Relaxed point defects in KNaSnS3 (Pnma)

Each is one defect in a periodic cell, named by the atoms that it adds and removes. Nearby atoms may have rearranged, and its site needn't be the most stable one. Unless it was free, the lattice is the bulk crystal's, which may come from another functional.

K in place of one S atom (K13Na12S35Sn12, charge +2, atomic moments summing to 0.6 μB), loosely relaxed in r2SCAN:
72
Lattice="0 -11.8004 0 -12.0714 0 0 0 0 -14.4084" pbc="T T T"
K -6.011 -10.829 -14.276
K -1.986 -10.819 -14.33
K -2.253 -6.866 -14.317
K -2.253 -2.978 -14.319
S -7.869 -7.153 -12.768
S -7.864 -2.687 -12.77
S -11.438 -10.818 -12.388
S -11.745 -6.889 -12.339
S -11.741 -2.944 -12.342
S -3.727 -8.852 -11.949
S -3.606 -4.916 -11.92
S -3.718 -0.979 -11.949
Sn -9.671 -6.935 -11.281
Sn -9.668 -2.899 -11.285
Na -6.569 -4.916 -11.217
Sn -9.439 -10.817 -11.145
Na -6.615 -8.616 -10.819
Na -6.628 -1.219 -10.81
Sn -3.74 -10.816 -10.4
Na -0.501 -8.892 -10.411
Na -0.487 -4.911 -10.373
Na -0.506 -0.945 -10.409
Sn -3.615 -6.866 -10.343
Sn -3.614 -2.966 -10.343
S -9.434 -4.916 -9.818
S -9.541 -8.827 -9.622
S -9.529 -1.009 -9.624
S -5.886 -10.816 -9.374
S -5.626 -6.785 -9.141
S -5.623 -3.046 -9.138
S -1.943 -10.818 -8.944
S -1.792 -6.92 -8.91
S -1.793 -2.914 -8.907
K -8.215 -6.871 -7.178
K -8.221 -2.975 -7.179
K -8.238 -10.823 -7.101
K -3.893 -8.822 -7.138
K -3.811 -4.92 -7.082
K -3.888 -1.014 -7.136
S -10.277 -4.926 -5.5
S -10.243 -8.875 -5.427
S -10.246 -0.973 -5.427
S -6.415 -1.02 -5.154
S -6.413 -8.818 -5.149
S -6.429 -4.918 -5.13
S -2.629 -10.819 -4.711
S -2.573 -6.894 -4.666
S -2.573 -2.948 -4.665
Na -11.648 -10.823 -4.002
Sn -8.437 -8.845 -3.967
Na -11.611 -6.89 -3.981
Sn -8.486 -4.919 -4.019
Na -11.612 -2.963 -3.984
Sn -8.438 -1 -3.968
Na -5.44 -10.82 -3.507
Na -5.558 -6.839 -3.217
Na -5.533 -2.988 -3.239
Sn -2.53 -8.858 -3.14
Sn -2.466 -4.923 -3.086
Sn -2.523 -0.98 -3.14
S -8.399 -10.823 -2.355
S -8.497 -6.879 -2.425
S -8.49 -2.962 -2.423
S -0.465 -8.873 -2.053
S -0.46 -0.975 -2.051
S -0.378 -4.924 -2.028
S -4.324 -8.872 -1.636
S -4.256 -4.92 -1.606
S -4.318 -0.962 -1.639
K -10.147 -8.702 -0.181
K -10.141 -1.131 -0.181
K -9.84 -4.92 -0.083

K in place of one Sn atom (K13Na12S36Sn11, charge -3), loosely relaxed in r2SCAN:
72
Lattice="0 -11.8004 0 -12.0714 0 0 0 0 -14.4084" pbc="T T T"
K -2.115 -10.818 -14.357
K -10.109 -8.877 -14.31
K -2.044 -6.901 -14.296
K -9.815 -4.924 -14.329
K -2.045 -2.933 -14.299
K -10.114 -0.971 -14.307
S -7.431 -10.837 -13.938
S -7.965 -6.93 -12.613
S -7.975 -2.92 -12.613
S -11.831 -10.819 -12.525
S -11.715 -6.794 -12.306
S -11.722 -3.046 -12.301
Na -6.264 -8.921 -12.221
Na -6.27 -0.942 -12.189
S -3.463 -8.777 -12.003
S -3.468 -1.066 -12.004
S -3.615 -4.922 -11.897
K -9.121 -10.82 -11.244
Sn -9.723 -6.955 -11.023
Na -6.739 -4.92 -10.978
Sn -9.729 -2.887 -11.02
Sn -3.81 -10.822 -10.554
Na -0.423 -8.991 -10.569
Na -0.423 -0.844 -10.569
Sn -3.603 -6.891 -10.332
Na -0.455 -4.924 -10.345
Sn -3.599 -2.953 -10.334
S -6.104 -10.816 -10.107
S -9.521 -4.921 -9.604
S -9.883 -8.568 -9.317
S -9.884 -1.27 -9.317
S -5.636 -6.944 -9.189
S -5.636 -2.892 -9.196
S -2.236 -10.823 -8.86
S -1.796 -6.925 -8.874
S -1.795 -2.919 -8.872
K -8.431 -10.813 -7.372
K -8.287 -6.907 -7.154
K -8.283 -2.922 -7.153
K -3.923 -8.769 -7.073
K -3.897 -4.921 -7.148
K -3.922 -1.073 -7.072
S -10.255 -4.914 -5.452
S -10.213 -8.852 -5.431
S -10.212 -0.972 -5.426
S -6.398 -8.848 -5.129
S -6.371 -4.912 -5.105
S -6.397 -0.98 -5.123
S -2.52 -10.818 -4.719
S -2.453 -6.86 -4.719
S -2.447 -2.972 -4.723
Na -11.612 -10.811 -4.09
Sn -8.443 -4.914 -3.97
Sn -8.432 -9.122 -3.87
Na -11.374 -6.908 -3.857
Na -11.374 -2.925 -3.856
Sn -8.43 -0.707 -3.866
Na -5.47 -10.814 -3.255
Sn -2.437 -8.83 -3.158
Na -5.609 -6.897 -3.216
Na -5.61 -2.934 -3.206
Sn -2.435 -1.005 -3.158
Sn -2.399 -4.914 -3.132
S -8.509 -6.89 -2.458
S -8.511 -2.938 -2.457
S -0.369 -8.867 -2.087
S -0.366 -0.961 -2.088
S -0.345 -4.918 -2.006
S -4.213 -8.822 -1.665
S -4.19 -4.917 -1.652
S -4.212 -1.008 -1.665
S -7.978 -10.82 -1.643

Na in place of one S atom (K12Na13S35Sn12, charge +1), relaxed in r2SCAN:
72
Lattice="0 -11.8004 0 -12.0714 0 0 0 0 -14.4084" pbc="T T T"
K -2.093 -7.018 -14.406
K -5.286 -10.805 -14.166
S -7.762 -6.839 -12.77
S -8.054 -10.788 -12.652
S -7.756 -2.879 -12.683
S -11.596 -2.843 -12.559
S -11.637 -7.116 -12.39
S -3.509 -4.855 -11.956
S -3.457 -0.905 -11.967
S -3.531 -8.81 -11.943
Sn -10.096 -10.754 -11.377
Sn -9.564 -6.899 -11.293
Sn -9.614 -2.898 -11.272
Na -6.5 -4.868 -11.21
Na -6.729 -8.846 -10.989
Na -0.708 -0.98 -10.956
Na -6.773 -0.891 -10.917
Na -0.501 -4.927 -10.666
Sn -3.483 -10.748 -10.397
Sn -3.636 -6.831 -10.385
Sn -3.563 -2.892 -10.415
Na -0.297 -8.605 -10.075
S -9.684 -4.899 -9.781
S -9.459 -8.777 -9.696
S -9.615 -1.036 -9.649
S -5.682 -6.811 -9.266
S -5.482 -10.768 -9.193
S -5.556 -2.896 -9.215
S -1.561 -10.822 -9.036
S -1.662 -2.879 -9.032
S -1.845 -6.741 -8.897
Na -11.892 -1.092 -7.802
K -8.151 -10.763 -7.387
K -8.254 -6.851 -7.359
K -8.168 -2.997 -7.371
K -3.748 -8.757 -7.15
K -3.838 -0.953 -7.157
K -3.779 -4.848 -7.127
S -10.215 -8.864 -5.592
S -10.249 -4.882 -5.597
S -10.284 -0.95 -5.575
S -6.416 -0.997 -5.381
S -6.354 -8.813 -5.345
S -6.37 -4.904 -5.3
S -2.39 -10.801 -4.773
S -2.392 -6.874 -4.757
S -2.359 -2.916 -4.756
Sn -8.377 -8.825 -4.174
Sn -8.415 -4.91 -4.169
Sn -8.405 -0.97 -4.167
Na -11.516 -6.876 -4.048
Na -11.47 -10.772 -3.917
Na -11.484 -2.958 -3.92
Na -5.334 -10.805 -3.629
Na -5.403 -6.823 -3.428
Na -5.424 -2.988 -3.431
Sn -2.324 -8.849 -3.171
Sn -2.324 -4.909 -3.186
Sn -2.32 -0.938 -3.171
S -8.388 -10.817 -2.603
S -8.396 -6.868 -2.597
S -8.452 -2.921 -2.613
S -0.256 -8.798 -2.111
S -0.272 -4.922 -2.062
S -0.265 -0.978 -2.082
S -4.25 -8.798 -1.871
S -4.265 -1.012 -1.896
S -4.15 -4.898 -1.755
K -9.725 -8.733 -0.213
K -9.686 -1.039 -0.204
K -9.783 -4.893 -0.105
K -2.145 -2.841 -0.047

Na in place of one S atom (K12Na13S35Sn12, charge +3), relaxed in r2SCAN:
72
Lattice="0 -11.8004 0 -12.0714 0 0 0 0 -14.4084" pbc="T T T"
S -8.048 -6.798 -12.867
S -8.102 -10.808 -12.797
S -7.917 -2.886 -12.736
S -11.831 -3 -12.534
S -3.45 -8.796 -11.995
S -3.362 -0.908 -11.95
S -3.36 -4.841 -11.922
S -11.361 -8.758 -11.763
Na -6.406 -8.813 -11.364
Na -6.483 -4.883 -11.359
Sn -9.794 -2.935 -11.396
Na -6.499 -0.88 -11.334
Sn -9.639 -10.481 -11.106
Sn -9.553 -7.103 -11.149
Na -0.733 -1.092 -10.709
Sn -3.448 -10.716 -10.413
Sn -3.531 -6.856 -10.408
Na -0.671 -4.761 -10.361
Sn -3.63 -2.874 -10.398
S -9.946 -5.018 -9.851
S -10.08 -0.802 -9.865
S -8.872 -8.795 -9.464
S -5.537 -10.751 -9.377
S -5.653 -6.817 -9.444
S -5.743 -2.878 -9.421
S -1.601 -10.811 -8.957
S -1.806 -6.766 -8.844
S -1.885 -2.85 -8.821
Na -11.955 -8.667 -8.672
K -8.242 -2.931 -7.38
K -8.068 -10.845 -7.283
K -8.046 -6.727 -7.285
K -3.897 -8.778 -7.178
K -3.891 -4.875 -7.166
Na -0.477 -0.975 -7.228
K -4.114 -0.939 -7.2
S -10.338 -8.815 -5.692
S -10.289 -4.855 -5.667
S -10.343 -0.938 -5.658
S -6.43 -8.811 -5.306
S -6.401 -4.821 -5.28
S -6.486 -0.969 -5.282
S -2.315 -10.786 -4.889
S -2.34 -6.836 -4.884
S -2.318 -2.863 -4.879
Sn -8.509 -8.789 -4.245
Sn -8.479 -4.864 -4.215
Sn -8.531 -0.942 -4.173
Na -11.53 -6.825 -4.027
Na -11.497 -10.733 -3.909
Na -11.51 -2.944 -3.935
Na -5.544 -10.773 -3.399
Na -5.516 -6.834 -3.411
Na -5.53 -2.882 -3.359
Sn -2.357 -8.791 -3.312
Sn -2.364 -4.868 -3.314
Sn -2.365 -0.925 -3.284
S -8.602 -10.763 -2.663
S -8.531 -6.84 -2.663
S -8.565 -2.896 -2.631
S -0.365 -8.778 -2.066
S -0.365 -4.89 -2.087
S -0.353 -0.922 -2.07
S -4.224 -8.809 -1.921
S -4.217 -4.856 -1.907
S -4.224 -0.918 -1.885
K -9.699 -8.797 -0.355
K -9.803 -4.793 -0.32
K -9.782 -1.022 -0.293
K -2.358 -10.74 -0.145
K -2.369 -6.827 -0.137
K -2.294 -2.906 -0.132

Na in place of one S atom (K12Na13S35Sn12, charge -1), relaxed in r2SCAN:
72
Lattice="0 -11.8004 0 -12.0714 0 0 0 0 -14.4084" pbc="T T T"
K -2.192 -10.815 -14.374
K -2.229 -6.869 -14.377
K -2.24 -2.968 -14.373
S -7.83 -10.825 -12.922
S -7.876 -6.895 -12.774
S -7.88 -2.955 -12.776
S -11.697 -10.821 -12.506
S -11.756 -6.892 -12.398
S -11.756 -2.952 -12.399
S -3.656 -8.848 -12.003
S -3.648 -4.923 -11.985
S -3.654 -0.985 -11.996
Sn -9.641 -10.821 -11.403
Sn -9.682 -6.876 -11.309
Sn -9.683 -2.965 -11.31
Na -6.643 -8.833 -11.163
Na -6.628 -4.918 -11.184
Na -6.651 -1.01 -11.164
Na -0.556 -8.862 -10.504
Na -0.575 -4.923 -10.481
Na -0.565 -0.978 -10.519
Sn -3.701 -10.814 -10.43
Sn -3.696 -6.885 -10.408
Sn -3.694 -2.958 -10.413
S -9.555 -8.901 -9.815
S -9.551 -0.939 -9.812
S -9.637 -4.92 -9.735
S -5.764 -10.822 -9.334
S -5.75 -6.877 -9.295
S -5.745 -2.957 -9.295
S -1.883 -10.818 -8.983
S -1.884 -2.947 -8.956
S -1.89 -6.893 -8.948
K -4.006 -8.824 -7.185
K -3.958 -1.008 -7.192
K -8.246 -10.829 -7.052
K -8.311 -6.906 -7.087
K -4.004 -4.911 -7.144
K -8.282 -2.859 -7.022
S -10.315 -4.863 -5.492
S -10.198 -8.817 -5.444
S -6.462 -8.758 -5.26
S -6.461 -4.93 -5.21
S -6.345 -1.086 -5.236
S -9.991 -0.913 -5.151
S -2.501 -10.809 -4.751
S -2.472 -6.893 -4.736
S -2.475 -2.944 -4.721
Na -11.565 -10.777 -4.095
Na -5.265 -10.793 -3.962
Sn -8.5 -4.915 -3.995
Na -11.391 -6.902 -3.904
Sn -8.439 -9.085 -3.772
Na -11.357 -2.877 -3.827
Sn -8.162 -0.754 -3.554
Na -5.676 -6.868 -3.313
Na -5.604 -3.015 -3.32
Sn -2.5 -8.836 -3.184
Sn -2.399 -4.924 -3.167
Sn -2.507 -0.989 -3.18
S -8.537 -6.803 -2.456
S -8.419 -3.117 -2.371
S -0.491 -8.863 -1.998
S -0.37 -4.913 -2.005
S -0.506 -0.95 -1.979
S -4.362 -8.9 -1.748
S -4.221 -4.935 -1.722
S -4.36 -0.943 -1.743
Na -6.377 -10.84 -1.015
K -9.961 -8.719 -0.211
K -9.778 -4.941 -0.169
K -9.948 -1.136 -0.214

Na in place of one S atom (K12Na13S35Sn12, charge +2, atomic moments summing to 0.6 μB), loosely relaxed in r2SCAN:
72
Lattice="0 -11.8004 0 -12.0714 0 0 0 0 -14.4084" pbc="T T T"
S -7.897 -6.8 -12.836
S -8.326 -10.754 -12.737
S -7.907 -2.875 -12.704
S -11.755 -3.061 -12.558
S -11.54 -8.107 -12.071
S -3.517 -8.811 -12.005
S -3.435 -4.862 -11.96
S -3.363 -0.918 -11.993
Sn -10.124 -10.465 -11.259
Na -6.579 -8.885 -11.259
Na -6.506 -4.853 -11.332
Sn -9.76 -2.95 -11.299
Sn -9.547 -7.021 -11.223
Na -6.773 -0.833 -11.169
Na -0.656 -1.119 -10.774
Na -0.633 -4.864 -10.453
Sn -3.455 -10.742 -10.444
Sn -3.622 -6.862 -10.428
Sn -3.621 -2.88 -10.44
S -9.863 -5.013 -9.812
S -9.941 -1.077 -9.694
S -9.205 -8.826 -9.552
S -5.723 -6.831 -9.421
S -5.693 -2.866 -9.384
S -5.507 -10.778 -9.337
Na -0.031 -8.565 -9.19
S -1.585 -10.82 -9.011
S -1.844 -2.897 -8.904
S -1.926 -6.739 -8.834
Na -0.078 -1.127 -7.611
K -8.224 -2.95 -7.384
K -8.073 -10.837 -7.336
K -8.142 -6.775 -7.306
K -3.87 -8.787 -7.192
K -3.922 -4.842 -7.182
K -3.959 -0.931 -7.207
S -10.282 -8.818 -5.654
S -10.288 -4.845 -5.647
S -10.303 -0.928 -5.581
S -6.386 -8.807 -5.302
S -6.403 -4.843 -5.285
S -6.424 -0.969 -5.308
S -2.354 -10.77 -4.832
S -2.356 -6.837 -4.834
S -2.327 -2.887 -4.824
Sn -8.456 -8.797 -4.217
Sn -8.472 -4.858 -4.202
Sn -8.448 -0.936 -4.152
Na -11.508 -6.844 -4.017
Na -11.485 -10.738 -3.901
Na -11.489 -2.932 -3.897
Na -5.494 -10.761 -3.388
Na -5.501 -6.821 -3.387
Sn -2.367 -8.787 -3.257
Sn -2.342 -4.879 -3.257
Na -5.502 -2.93 -3.341
Sn -2.369 -0.929 -3.25
S -8.508 -10.769 -2.623
S -8.486 -6.826 -2.646
S -8.519 -2.896 -2.612
S -0.319 -4.897 -2.064
S -0.352 -8.793 -2.045
S -0.358 -0.923 -2.031
S -4.213 -8.78 -1.837
S -4.175 -4.881 -1.826
S -4.227 -0.939 -1.847
K -9.683 -8.723 -0.328
K -9.731 -4.823 -0.222
K -9.782 -1.038 -0.218
K -2.372 -10.743 -0.121
K -2.246 -2.919 -0.103
K -2.172 -6.845 -0.04

Na in place of one Sn atom (K12Na13S36Sn11, charge -3), relaxed in r2SCAN:
72
Lattice="0 -11.8004 0 -12.0714 0 0 0 0 -14.4084" pbc="T T T"
K -2.231 -10.822 -14.335
K -2.039 -6.968 -14.269
K -9.886 -4.92 -14.316
K -2.044 -2.873 -14.267
K -9.916 -8.996 -14.18
K -9.915 -0.847 -14.178
S -7.672 -10.821 -13.03
S -7.89 -6.828 -12.673
S -7.887 -3.012 -12.672
S -11.963 -10.818 -12.536
S -11.69 -6.812 -12.313
S -11.688 -3.019 -12.31
S -3.655 -8.826 -11.971
S -3.683 -1.014 -11.973
S -3.603 -4.92 -11.934
Na -6.721 -8.979 -11.328
Na -6.729 -0.857 -11.309
Na -9.64 -10.817 -11.241
Sn -9.644 -6.912 -11.117
Na -6.628 -4.922 -11.104
Sn -9.64 -2.928 -11.115
Na -0.379 -8.972 -10.581
Na -0.372 -0.865 -10.58
Sn -3.622 -10.822 -10.437
Sn -3.642 -6.906 -10.384
Na -0.47 -4.917 -10.392
Sn -3.645 -2.933 -10.386
S -9.6 -4.919 -9.607
S -9.614 -8.666 -9.524
S -9.6 -1.167 -9.528
S -5.655 -10.816 -9.257
S -5.677 -6.891 -9.225
S -5.679 -2.952 -9.225
S -1.861 -10.824 -8.912
S -1.838 -6.918 -8.912
S -1.84 -2.918 -8.914
K -8.373 -10.817 -7.493
K -8.269 -6.884 -7.321
K -8.268 -2.953 -7.32
K -3.905 -8.876 -7.224
K -3.869 -4.92 -7.21
K -3.907 -0.965 -7.225
S -10.233 -8.858 -5.5
S -10.239 -4.918 -5.504
S -10.234 -0.978 -5.5
S -6.362 -8.849 -5.155
S -6.363 -0.983 -5.156
S -6.359 -4.918 -5.148
S -2.457 -10.82 -4.757
S -2.447 -6.861 -4.744
S -2.451 -2.975 -4.745
Sn -8.423 -8.872 -4.037
Sn -8.427 -4.918 -4.041
Sn -8.423 -0.96 -4.037
Na -11.512 -10.819 -3.942
Na -11.485 -6.887 -3.933
Na -11.488 -2.948 -3.934
Na -5.525 -10.816 -3.185
Sn -2.391 -8.849 -3.187
Na -5.503 -6.88 -3.236
Sn -2.389 -4.918 -3.155
Na -5.505 -2.957 -3.236
Sn -2.395 -0.99 -3.186
S -8.431 -10.816 -2.455
S -8.48 -6.881 -2.485
S -8.48 -2.954 -2.487
S -0.329 -8.845 -2.092
S -0.334 -0.991 -2.09
S -0.326 -4.918 -2.046
S -4.188 -8.829 -1.714
S -4.169 -4.919 -1.663
S -4.195 -1.006 -1.715

Na in place of one Sn atom (K12Na13S36Sn11, charge -2, atomic moments summing to 0.6 μB), relaxed in r2SCAN:
72
Lattice="0 -11.8004 0 -12.0714 0 0 0 0 -14.4084" pbc="T T T"
K -2.246 -10.82 -14.34
K -10.034 -8.979 -14.271
K -2.083 -6.947 -14.297
K -9.854 -4.92 -14.35
K -2.084 -2.891 -14.3
K -10.032 -0.859 -14.273
S -7.608 -10.817 -12.997
S -7.869 -6.979 -12.718
S -7.866 -2.859 -12.722
S -11.929 -10.821 -12.531
S -11.68 -6.824 -12.357
S -11.678 -3.013 -12.358
S -3.69 -8.837 -11.951
S -3.61 -4.918 -11.96
S -3.692 -1.002 -11.953
Na -9.649 -10.817 -11.204
Sn -9.647 -6.944 -11.156
Na -6.633 -4.919 -11.178
Sn -9.644 -2.895 -11.16
Na -6.671 -8.941 -11.101
Na -6.673 -0.896 -11.1
Na -0.361 -8.958 -10.533
Na -0.36 -0.884 -10.534
Sn -3.603 -10.821 -10.408
Sn -3.638 -6.888 -10.388
Na -0.457 -4.918 -10.42
Sn -3.637 -2.948 -10.387
S -9.534 -4.918 -9.702
S -9.584 -8.668 -9.539
S -9.581 -1.17 -9.544
S -5.635 -10.819 -9.205
S -5.673 -6.858 -9.226
S -5.673 -2.98 -9.227
S -1.837 -10.82 -8.896
S -1.822 -6.922 -8.935
S -1.822 -2.917 -8.932
K -8.344 -10.82 -7.414
K -8.247 -6.854 -7.291
K -8.246 -2.981 -7.29
K -3.876 -8.855 -7.199
K -3.848 -4.919 -7.206
K -3.876 -0.984 -7.199
S -10.244 -8.849 -5.511
S -10.233 -4.918 -5.497
S -10.245 -0.988 -5.51
S -6.378 -8.851 -5.157
S -6.379 -0.985 -5.156
S -6.371 -4.918 -5.137
S -2.453 -10.818 -4.755
S -2.454 -2.975 -4.75
S -2.454 -6.862 -4.75
Sn -8.441 -8.867 -4.051
Sn -8.433 -4.918 -4.023
Sn -8.441 -0.969 -4.05
Na -11.512 -10.818 -3.947
Na -11.501 -6.884 -3.937
Na -11.503 -2.953 -3.938
Na -5.533 -10.817 -3.208
Sn -2.406 -8.843 -3.191
Na -5.51 -6.877 -3.232
Sn -2.389 -4.919 -3.154
Na -5.51 -2.96 -3.232
Sn -2.405 -0.993 -3.193
S -8.487 -10.818 -2.479
S -8.495 -6.896 -2.477
S -8.494 -2.94 -2.476
S -0.348 -8.846 -2.095
S -0.348 -0.99 -2.096
S -0.329 -4.92 -2.041
S -4.199 -8.837 -1.715
S -4.172 -4.919 -1.666
S -4.2 -0.999 -1.717

Sn in place of one S atom (K12Na12S35Sn13, charge -2), loosely relaxed in r2SCAN:
72
Lattice="0 -11.8004 0 -12.0714 0 0 0 0 -14.4084" pbc="T T T"
K -2.046 -10.949 -14.286
K -2.09 -6.932 -14.26
K -2.141 -3.041 -14.307
Sn -6.482 -9.765 -14.061
S -7.292 -7.614 -13.323
S -7.888 -2.918 -12.667
S -11.469 -10.717 -12.507
S -11.52 -6.729 -12.37
S -11.704 -2.776 -12.414
S -3.623 -8.784 -11.93
S -3.573 -4.863 -11.903
S -3.678 -0.914 -11.95
Sn -9.215 -10.711 -11.59
Sn -9.294 -6.643 -11.319
Na -6.53 -4.864 -11.162
Sn -9.704 -2.853 -11.132
Na -6.662 -1.032 -10.945
Na -6.644 -8.672 -10.782
Na -0.17 -8.767 -10.517
Na -0.398 -4.829 -10.451
Sn -3.605 -10.757 -10.382
Sn -3.576 -2.862 -10.351
Na -0.278 -0.784 -10.432
Sn -3.555 -6.837 -10.347
S -9.39 -8.83 -9.84
S -9.479 -0.809 -9.792
S -9.856 -4.558 -9.452
S -5.672 -10.769 -9.253
S -5.593 -6.753 -9.168
S -5.626 -2.945 -9.212
S -1.788 -10.707 -8.945
S -1.747 -6.826 -8.9
S -1.774 -2.816 -8.906
K -8.418 -10.93 -7.215
K -8.316 -7.052 -7.212
K -8.348 -2.991 -7.191
K -3.93 -8.826 -7.136
K -3.877 -4.857 -7.122
K -4.081 -0.962 -7.104
S -10.511 -1.229 -5.802
S -10.369 -5.191 -5.585
S -10.12 -9.087 -5.16
S -6.485 -5.056 -5.193
S -6.651 -1.112 -5.232
S -6.36 -8.943 -4.95
S -2.704 -10.928 -4.678
S -2.642 -7.001 -4.663
S -2.564 -3.072 -4.701
Na -11.733 -11.088 -4.168
Sn -8.577 -5.036 -4.09
Na -11.544 -3.109 -4.073
Sn -8.836 -0.84 -4.052
Na -11.577 -7.063 -3.907
Sn -8.329 -8.971 -3.64
Na -5.663 -11.093 -3.296
Na -5.819 -2.996 -3.269
Sn -2.618 -8.974 -3.115
Na -5.626 -6.876 -3.145
Sn -2.511 -5.014 -3.111
Sn -2.547 -1.124 -3.129
S -8.742 -3.138 -2.613
S -8.522 -6.838 -2.384
S -0.534 -9.047 -2.075
S -0.425 -5.066 -2.051
S -0.459 -1.133 -2.09
S -8.01 -10.371 -1.608
S -4.277 -4.956 -1.611
S -4.306 -1.095 -1.616
S -4.322 -8.896 -1.498
K -9.904 -0.992 -0.242
K -10.23 -8.576 -0.124
K -9.858 -4.808 -0.056

Sn in place of one K atom (K11Na12S36Sn13, charge +1), loosely relaxed in r2SCAN:
72
Lattice="0 -11.8004 0 -12.0714 0 0 0 0 -14.4084" pbc="T T T"
K -9.863 -4.915 -14.394
K -2.164 -6.89 -14.208
K -2.166 -2.939 -14.207
S -7.887 -10.817 -12.734
S -7.861 -6.878 -12.694
S -7.862 -2.954 -12.694
S -11.769 -10.817 -12.446
S -11.713 -6.868 -12.348
S -11.713 -2.963 -12.346
S -3.608 -8.835 -11.946
S -3.635 -4.917 -11.919
S -3.617 -1.003 -11.948
Sn -9.709 -10.814 -11.287
Na -6.597 -8.864 -11.156
Sn -9.661 -6.88 -11.22
Sn -9.661 -2.953 -11.219
Na -6.598 -0.97 -11.154
Na -6.579 -4.917 -11.142
Na -0.586 -8.845 -10.495
Na -0.588 -0.99 -10.493
Sn -3.631 -10.82 -10.406
Sn -3.662 -6.89 -10.358
Na -0.534 -4.917 -10.398
Sn -3.665 -2.945 -10.358
S -9.662 -8.87 -9.687
S -9.662 -0.96 -9.69
S -9.617 -4.918 -9.647
S -5.686 -10.817 -9.263
S -5.718 -6.892 -9.231
S -5.722 -2.945 -9.231
S -1.84 -10.818 -8.921
S -1.866 -6.887 -8.88
S -1.868 -2.949 -8.88
K -8.237 -10.817 -7.286
K -8.21 -6.892 -7.267
K -8.21 -2.94 -7.267
K -3.905 -8.864 -7.207
K -3.923 -4.919 -7.193
K -3.907 -0.973 -7.209
S -10.235 -8.848 -5.455
S -10.191 -4.916 -5.54
S -10.233 -0.985 -5.454
S -6.334 -4.915 -5.071
S -6.325 -8.845 -5.029
S -6.324 -0.987 -5.028
S -2.38 -10.818 -4.756
S -2.397 -6.88 -4.674
S -2.395 -2.95 -4.679
Sn -8.424 -8.843 -3.995
Na -11.476 -6.828 -3.993
Sn -8.423 -4.918 -4.028
Na -11.477 -3.005 -3.992
Sn -8.422 -0.986 -3.994
Na -11.449 -10.817 -3.91
Sn -2.414 -8.854 -3.212
Sn -2.415 -0.98 -3.21
Na -5.597 -10.815 -3.119
Na -5.556 -6.858 -3.125
Sn -2.368 -4.912 -3.072
Na -5.554 -2.975 -3.126
S -8.514 -10.814 -2.431
S -8.521 -6.872 -2.442
S -8.519 -2.961 -2.446
S -0.28 -4.918 -2.035
S -0.464 -9.014 -1.864
S -0.465 -0.82 -1.863
S -4.073 -8.991 -1.562
S -4.173 -4.915 -1.616
S -4.073 -0.837 -1.561
Sn -2.041 -10.814 -0.375
K -9.842 -8.818 -0.004
K -9.843 -1.014 -0.006

Sn in place of one Na atom (K12Na11S36Sn13, charge +3), relaxed in r2SCAN:
72
Lattice="0 -11.8004 0 -12.0714 0 0 0 0 -14.4084" pbc="T T T"
K -9.88 -8.827 -14.283
K -9.961 -4.92 -14.339
K -9.882 -1.013 -14.281
K -2.207 -10.817 -14.175
K -2.28 -6.823 -14.167
K -2.282 -3.011 -14.164
S -7.862 -10.821 -12.687
S -7.883 -6.878 -12.695
S -7.887 -2.964 -12.696
S -11.714 -10.821 -12.334
S -11.745 -6.897 -12.336
S -11.747 -2.944 -12.336
S -3.598 -8.858 -11.918
S -3.608 -4.92 -11.909
S -3.597 -0.979 -11.915
Sn -9.658 -10.822 -11.204
Na -6.558 -8.846 -11.166
Sn -9.682 -6.877 -11.22
Na -6.552 -4.92 -11.186
Sn -9.684 -2.959 -11.22
Na -6.561 -0.999 -11.166
Na -0.522 -8.863 -10.392
Na -0.52 -4.919 -10.392
Na -0.522 -0.98 -10.394
Sn -3.625 -10.818 -10.339
Sn -3.606 -6.891 -10.346
Sn -3.606 -2.95 -10.347
S -9.639 -8.847 -9.643
S -9.666 -4.918 -9.647
S -9.639 -0.993 -9.638
S -5.685 -10.822 -9.221
S -5.671 -6.886 -9.244
S -5.671 -2.954 -9.244
S -1.821 -6.889 -8.859
S -1.823 -2.95 -8.858
S -1.84 -10.821 -8.847
K -8.209 -10.817 -7.409
K -8.143 -6.832 -7.443
K -8.142 -3.002 -7.44
K -3.882 -8.823 -7.244
K -3.861 -4.919 -7.226
K -3.882 -1.015 -7.242
S -10.189 -4.917 -5.653
S -10.539 -9.02 -5.426
S -10.535 -0.805 -5.426
S -6.55 -8.891 -5.109
S -6.324 -4.913 -5.097
S -6.545 -0.937 -5.107
S -1.952 -10.815 -4.813
S -2.357 -6.857 -4.758
S -2.362 -2.975 -4.755
Sn -8.433 -4.911 -4.129
Sn -8.585 -8.771 -4.034
Na -11.561 -6.71 -4.019
Na -11.563 -3.117 -4.029
Sn -8.581 -1.059 -4.035
Sn -11.458 -10.814 -3.853
Sn -2.324 -8.801 -3.268
Sn -2.322 -1.03 -3.268
Na -5.546 -10.816 -3.174
Na -5.559 -6.887 -3.171
Na -5.563 -2.944 -3.165
Sn -2.451 -4.917 -3.11
S -9.063 -10.817 -2.575
S -8.678 -6.856 -2.52
S -8.682 -2.969 -2.517
S -0.148 -8.991 -2.246
S -0.144 -0.842 -2.25
S -0.388 -4.912 -2.01
S -4.059 -8.888 -1.763
S -4.057 -0.944 -1.763
S -4.261 -4.917 -1.67
